Relaxed structures from a DFT study of a free-standing 1.19 nm thick (111) film of W (Im-3m); 13 atomic layers

They can include metastable forms, forms that only their symmetry keeps from distorting, and reference structures, such as a clean host or a free molecule. Many lattices were held, and may come from another functional.

A film (13 W atoms), relaxed in PBEsol:
13
Lattice="4.487 0 0 2.2435 3.8859 0 0 0 26" pbc="T T F"
W 0 0 7.817
W 4.487 2.591 8.534
W 2.244 1.295 9.23
W 0 0 10.292
W 4.487 2.591 11.16
W 2.244 1.295 12.066
W 0 0 13
W 4.487 2.591 13.934
W 2.244 1.295 14.84
W 0 0 15.708
W 4.487 2.591 16.77
W 2.244 1.295 17.466
W 0 0 18.183

A film (13 W atoms), relaxed in r2SCAN:
13
Lattice="4.487 0 0 2.2435 3.8859 0 0 0 26" pbc="T T F"
W 0 0 7.77
W 4.487 2.591 8.499
W 2.244 1.295 9.213
W 0 0 10.259
W 4.487 2.591 11.146
W 2.244 1.295 12.064
W 0 0 13
W 4.487 2.591 13.936
W 2.244 1.295 14.854
W 0 0 15.741
W 4.487 2.591 16.787
W 2.244 1.295 17.501
W 0 0 18.23
